Relaxed point defects in KSn2Ge3 (Cmcm)

Each is one defect in a periodic cell, named by the atoms that it adds and removes. Nearby atoms may have rearranged, and its site needn't be the most stable one. Unless it was free, the lattice is the bulk crystal's, which may come from another functional.

One K vacancy (Ge36K11Sn24), relaxed in r2SCAN:
71
Lattice="0 10.9112 0 0 10.9112 11.6875 15.7195 21.8224 0" pbc="T T T"
K 7.844 16.36 0.003
Sn 2.122 7.902 0.681
Ge 3.375 11.946 0.738
Sn 5.722 13.366 0.68
Ge 4.459 17.381 0.748
Ge 11.22 17.411 0.74
Ge 12.363 22.881 0.735
Sn 9.992 24.289 0.678
Sn 13.585 29.745 0.677
Sn 7.843 20.479 0.913
Sn 0.06 4.148 0.967
Ge 1.262 9.149 2.922
K 4.879 9.619 2.922
Ge 2.071 11.567 2.922
Ge 0.033 13.065 2.922
Ge 6.578 14.585 2.922
Ge 5.744 16.971 2.922
Ge 9.889 17.021 2.922
Ge 7.812 18.493 2.922
K 10.815 20.572 2.922
Ge 13.68 22.487 2.922
Ge 9.099 25.514 2.922
K 12.764 26.022 2.922
Ge 14.466 30.977 2.922
Sn 0.06 15.059 4.876
Sn 7.843 20.479 4.93
Ge 3.375 11.946 5.105
Ge 4.459 17.381 5.096
Ge 12.363 22.881 5.109
Ge 11.22 28.323 5.104
Sn 2.122 7.902 5.163
Sn 5.722 13.366 5.164
Sn 9.992 24.289 5.165
Sn 13.585 29.745 5.167
K 0.01 10.919 5.846
K 7.844 16.36 5.841
Sn 2.137 13.911 6.493
Sn 5.713 19.34 6.505
Sn 9.982 30.279 6.517
Sn 13.626 35.76 6.498
Ge 4.488 15.32 6.578
Ge 3.364 20.776 6.576
Ge 11.238 26.24 6.58
Ge 12.348 31.705 6.58
Sn 7.862 23.155 6.746
Sn 15.711 28.604 6.751
Ge 0.002 8.768 8.766
Ge 1.268 12.703 8.766
K 2.957 17.642 8.766
Ge 6.591 18.137 8.766
Ge 2.051 21.188 8.766
K 4.901 23.076 8.766
Ge 7.854 25.126 8.766
Ge 5.796 26.629 8.766
Ge 9.91 26.629 8.766
K 12.752 28.555 8.766
Ge 9.108 29.046 8.766
Ge 13.673 32.1 8.766
K 10.836 34.024 8.766
Ge 14.467 34.525 8.766
Sn 7.862 23.155 10.785
Sn 15.711 39.515 10.78
Sn 2.137 13.911 11.038
Sn 5.713 19.34 11.026
Ge 3.364 20.776 10.955
Ge 4.488 26.231 10.953
Ge 11.238 26.24 10.951
Sn 9.982 30.279 11.014
Ge 12.348 31.705 10.952
Sn 13.626 35.76 11.033
K 0.01 21.83 11.685
